Relaxed structures: Fm-3m Na2O(110) on R-3m Cs2O(10-14)

5 cells of Na2O(110) on 3 of Cs2O(10-14), with [1-11] along [3-2-1-1]; the film is strained by −0.3% and −4.9% in the plane and +2.1% along its normal. The learned potential PET-MAD placed the film on the substrate, for up to three pairs of terminations. DFT then relaxed up to 6 Å on each side of the interface, with the rest of the substrate held and the rest of the film rigid, and the same atoms of each slab alone.

The interface (42 Cs, 100 Na and 71 O atoms), relaxed in r2SCAN+rVV10:
213
Lattice="4.1547 8.0178 0 -8.3093 8.0178 0 0 0 51.2" pbc="T T F"
Cs -6.251 8.754 6.519
Cs -2.097 8.754 6.519
Cs 2.058 8.754 6.519
Cs -2.086 4.386 6.826
Cs 2.069 4.386 6.826
Cs -2.086 12.403 6.826
O -0.023 2.345 7.194
O -4.178 10.363 7.194
O -0.023 10.363 7.194
O -2.081 5.192 9.543
O 2.074 5.192 9.543
O -2.081 13.21 9.543
Cs -4.16 7.126 9.616
Cs -0.005 7.126 9.616
Cs -4.16 15.144 9.616
Cs 0.002 3.229 9.777
Cs -4.153 11.246 9.777
Cs 0.002 11.246 9.777
Cs -2.077 5.491 12.436
Cs 2.077 5.491 12.436
Cs -2.077 13.509 12.436
O -4.155 7.424 12.489
O 0 7.424 12.489
Cs -6.232 9.357 12.543
Cs -2.077 9.357 12.543
Cs 2.077 9.357 12.543
O -4.155 15.442 12.489
Cs -4.155 7.644 15.319
Cs 0 7.644 15.319
Cs -4.155 15.662 15.319
Cs 0 3.492 15.425
O -6.232 9.577 15.372
O -2.077 9.577 15.372
O 2.077 9.577 15.372
Cs -4.155 11.51 15.425
Cs 0 11.51 15.425
Cs -6.232 9.797 18.202
Cs -2.077 9.797 18.202
Cs 2.077 9.797 18.202
O 0 3.712 18.255
Cs -2.077 5.645 18.308
Cs 2.077 5.645 18.308
O -4.155 11.73 18.255
O 0 11.73 18.255
Cs -2.077 13.663 18.308
Cs -4.222 4.102 21.089
Cs 0.022 4.09 21.052
O 2.17 6.027 21.06
O -6.28 6.095 21.052
Cs -4.134 12.051 21.109
O -2.091 5.965 21.207
Cs -4.18 7.957 21.216
Cs 0.035 7.822 21.289
Cs -4.145 15.896 21.275
O -4.565 8.77 23.942
Cs -2.033 6.025 24.015
Cs 2.402 6.083 24.072
Cs -6.157 6.464 24.084
O 0.032 7.693 24.127
Cs 1.74 9.838 24.142
Cs -6.857 10.311 24.127
Cs -2.163 9.784 24.228
O -0.169 0.289 24.804
Na -4.474 8.501 26.201
Na -0.039 8.048 26.367
Na -3.72 15.167 26.718
Na -0.691 1.482 26.773
O -2.26 8.419 26.938
O 0.314 3.555 26.995
Na 1.348 5.533 27.04
O -5.527 6.646 27.015
O 1.103 10.042 26.953
Na -1.884 3.9 27.054
Na -5.744 11.161 27.097
Na -2.535 12.788 27.092
O -4.723 13.123 27.056
Na -3.318 6.452 27.162
Na -1.076 10.286 27.232
Na -6.151 7.98 28.786
Na 1.711 8.762 28.782
Na -3.029 9.49 28.841
O -0.149 0.355 28.864
O -2.597 5.187 28.911
Na 3.026 6.36 28.932
O 0.729 6.743 28.91
Na -1.476 7.27 28.867
O -1.823 11.55 28.947
Na 0.837 2.367 28.951
Na -0.327 4.753 28.99
Na -4.946 5.568 28.996
O -5.207 10.02 28.997
Na 0.527 11.186 28.998
Na -4.108 11.995 29.038
Na -0.804 1.515 30.88
O 0.25 3.571 30.938
Na -2.004 4 30.947
Na 1.334 5.605 30.916
Na -3.236 6.365 30.89
O -5.533 6.758 30.919
Na 0.081 7.957 30.898
O -2.224 8.371 30.89
Na -4.534 8.799 30.911
O 1.092 9.991 30.907
Na -1.218 10.381 30.887
Na -5.792 11.162 30.939
O -4.706 13.198 30.948
Na -3.639 15.239 30.875
Na -2.435 12.761 30.952
O -0.148 0.36 32.894
Na 0.893 2.388 32.894
Na -0.356 4.747 32.894
O -2.641 5.171 32.894
Na -4.923 5.595 32.894
Na 2.967 6.351 32.894
O 0.683 6.775 32.894
Na -1.6 7.198 32.894
Na -6.173 7.954 32.894
Na 1.724 8.802 32.894
Na -2.849 9.558 32.894
O -5.133 9.982 32.894
Na 0.474 11.162 32.894
O -1.81 11.585 32.894
Na -4.092 12.009 32.894
Na -0.772 1.54 34.867
O 0.268 3.567 34.866
Na -2.015 3.991 34.867
Na 1.309 5.595 34.867
Na -3.265 6.351 34.867
O -5.549 6.775 34.866
Na 0.059 7.954 34.867
O -2.225 8.378 34.866
Na -4.508 8.802 34.867
O 1.099 9.982 34.866
Na -1.184 10.405 34.867
Na -5.758 11.162 34.867
Na -2.434 12.765 34.867
O -4.718 13.189 34.866
Na -3.677 15.216 34.867
O -0.148 0.36 36.838
Na 0.893 2.388 36.839
Na -0.356 4.747 36.839
O -2.641 5.171 36.838
Na -4.923 5.595 36.839
Na 2.967 6.351 36.839
O 0.683 6.775 36.838
Na -1.6 7.198 36.839
Na -6.173 7.954 36.839
Na 1.724 8.802 36.839
Na -2.849 9.558 36.839
O -5.133 9.982 36.838
Na 0.474 11.162 36.839
O -1.81 11.585 36.838
Na -4.092 12.009 36.839
Na -0.772 1.54 38.811
O 0.268 3.567 38.81
Na -2.015 3.991 38.811
Na 1.309 5.595 38.811
Na -3.265 6.351 38.811
O -5.549 6.775 38.81
Na 0.059 7.954 38.811
O -2.225 8.378 38.81
Na -4.508 8.802 38.811
O 1.099 9.982 38.81
Na -1.184 10.405 38.811
Na -5.758 11.162 38.811
Na -2.434 12.765 38.811
O -4.718 13.189 38.81
Na -3.677 15.216 38.811
O -0.146 0.36 40.754
Na 0.895 2.387 40.771
Na -0.356 4.747 40.772
O -2.639 5.171 40.754
Na -4.922 5.594 40.771
Na 2.968 6.351 40.772
O 0.685 6.774 40.754
Na -1.598 7.197 40.771
Na -6.172 7.954 40.772
Na 1.726 8.801 40.771
Na -2.849 9.558 40.772
O -5.132 9.982 40.754
Na 0.475 11.161 40.772
O -1.808 11.585 40.754
Na -4.091 12.008 40.771
Na -0.771 1.542 42.72
Na -2.013 3.989 42.719
Na 1.311 5.592 42.719
Na -3.264 6.353 42.72
Na 0.06 7.956 42.72
Na -4.505 8.8 42.719
Na -1.182 10.403 42.719
Na -5.757 11.163 42.72
Na -2.433 12.767 42.72
Na -3.675 15.214 42.719
O 0.27 3.567 42.799
O -5.547 6.774 42.799
O -2.223 8.377 42.799
O 1.101 9.981 42.799
O -4.716 13.188 42.799
O -0.144 0.36 44.568
O -2.637 5.171 44.568
O 0.687 6.774 44.568
O -5.13 9.981 44.568
O -1.806 11.585 44.568
Na 0.954 2.301 44.737
Na -0.407 4.831 44.742
Na -4.863 5.508 44.737
Na 2.917 6.434 44.742
Na -1.539 7.111 44.737
Na -6.223 8.038 44.742
Na 1.784 8.715 44.737
Na -2.9 9.641 44.742
Na 0.424 11.245 44.742
Na -4.032 11.922 44.737

The strained slab of Fm-3m Na2O(110) alone (100 Na and 50 O atoms), relaxed in r2SCAN+rVV10:
150
Lattice="4.1547 8.0178 0 -8.3093 8.0178 0 0 0 32" pbc="T T F"
Na -0.829 1.634 7.111
Na -1.963 3.913 7.114
Na 1.361 5.517 7.114
Na -3.322 6.444 7.111
Na 0.002 8.048 7.111
Na -4.456 8.724 7.114
Na -1.132 10.328 7.114
Na -5.814 11.255 7.111
Na -2.491 12.859 7.111
Na -3.625 15.138 7.114
O 0.264 3.576 7.283
O -5.553 6.784 7.283
O -2.229 8.387 7.283
O 1.095 9.991 7.283
O -4.722 13.198 7.283
O -0.153 0.369 9.051
Na 0.888 2.396 9.132
Na -0.361 4.756 9.131
O -2.646 5.18 9.051
Na -4.929 5.603 9.132
Na 2.963 6.36 9.131
O 0.678 6.783 9.051
Na -1.605 7.207 9.132
Na -6.178 7.964 9.131
Na 1.719 8.81 9.132
Na -2.854 9.567 9.131
O -5.138 9.99 9.051
Na 0.47 11.171 9.131
O -1.815 11.594 9.051
Na -4.098 12.017 9.132
Na -0.779 1.55 11.08
O 0.262 3.577 11.097
Na -2.021 4 11.081
Na 1.303 5.604 11.081
Na -3.272 6.361 11.08
O -5.554 6.784 11.097
Na 0.052 7.965 11.08
O -2.231 8.388 11.097
Na -4.514 8.811 11.081
O 1.093 9.991 11.097
Na -1.19 10.414 11.081
Na -5.765 11.172 11.08
Na -2.441 12.775 11.08
O -4.723 13.198 11.097
Na -3.683 15.225 11.081
O -0.155 0.37 13.041
Na 0.886 2.398 13.042
Na -0.364 4.757 13.042
O -2.648 5.181 13.041
Na -4.931 5.605 13.042
Na 2.96 6.361 13.042
O 0.676 6.784 13.041
Na -1.607 7.208 13.042
Na -6.18 7.964 13.042
Na 1.717 8.812 13.042
Na -2.856 9.568 13.042
O -5.141 9.992 13.041
Na 0.467 11.171 13.042
O -1.817 11.595 13.041
Na -4.1 12.019 13.042
Na -0.779 1.55 15.014
O 0.26 3.577 15.013
Na -2.022 4.001 15.014
Na 1.301 5.605 15.014
Na -3.272 6.361 15.014
O -5.556 6.784 15.013
Na 0.052 7.964 15.014
O -2.232 8.388 15.013
Na -4.515 8.812 15.014
O 1.091 9.992 15.013
Na -1.191 10.415 15.014
Na -5.765 11.171 15.014
Na -2.441 12.775 15.014
O -4.725 13.199 15.013
Na -3.684 15.226 15.014
O -0.155 0.37 16.985
Na 0.886 2.398 16.986
Na -0.364 4.757 16.986
O -2.648 5.181 16.985
Na -4.931 5.605 16.986
Na 2.96 6.361 16.986
O 0.676 6.784 16.985
Na -1.607 7.208 16.986
Na -6.18 7.964 16.986
Na 1.717 8.812 16.986
Na -2.856 9.568 16.986
O -5.141 9.992 16.985
Na 0.467 11.171 16.986
O -1.817 11.595 16.985
Na -4.1 12.019 16.986
Na -0.779 1.55 18.958
O 0.26 3.577 18.957
Na -2.022 4.001 18.958
Na 1.301 5.605 18.958
Na -3.272 6.361 18.958
O -5.556 6.784 18.957
Na 0.052 7.964 18.958
O -2.232 8.388 18.957
Na -4.515 8.812 18.958
O 1.091 9.992 18.957
Na -1.191 10.415 18.958
Na -5.765 11.171 18.958
Na -2.441 12.775 18.958
O -4.725 13.199 18.957
Na -3.684 15.226 18.958
O -0.153 0.37 20.901
Na 0.888 2.396 20.919
Na -0.363 4.757 20.919
O -2.646 5.181 20.901
Na -4.929 5.604 20.919
Na 2.961 6.36 20.919
O 0.678 6.784 20.901
Na -1.605 7.207 20.919
Na -6.18 7.964 20.919
Na 1.719 8.811 20.919
Na -2.856 9.567 20.919
O -5.139 9.991 20.901
Na 0.468 11.171 20.919
O -1.815 11.595 20.901
Na -4.098 12.018 20.919
Na -0.778 1.552 22.867
O 0.263 3.576 22.946
Na -2.02 3.999 22.866
Na 1.304 5.602 22.866
Na -3.271 6.362 22.867
O -5.554 6.784 22.946
Na 0.052 7.966 22.867
O -2.23 8.387 22.946
Na -4.513 8.809 22.866
O 1.094 9.991 22.946
Na -1.189 10.413 22.866
Na -5.764 11.173 22.867
Na -2.44 12.777 22.867
O -4.723 13.198 22.946
Na -3.682 15.224 22.866
O -0.151 0.37 24.715
O -2.644 5.18 24.715
O 0.68 6.784 24.715
O -5.137 9.991 24.715
O -1.813 11.595 24.715
Na 0.946 2.311 24.884
Na -0.414 4.84 24.889
Na -4.87 5.518 24.884
Na 2.91 6.444 24.889
Na -1.546 7.121 24.884
Na -6.23 8.047 24.889
Na 1.777 8.725 24.884
Na -2.907 9.651 24.889
Na 0.417 11.255 24.889
Na -4.039 11.932 24.884
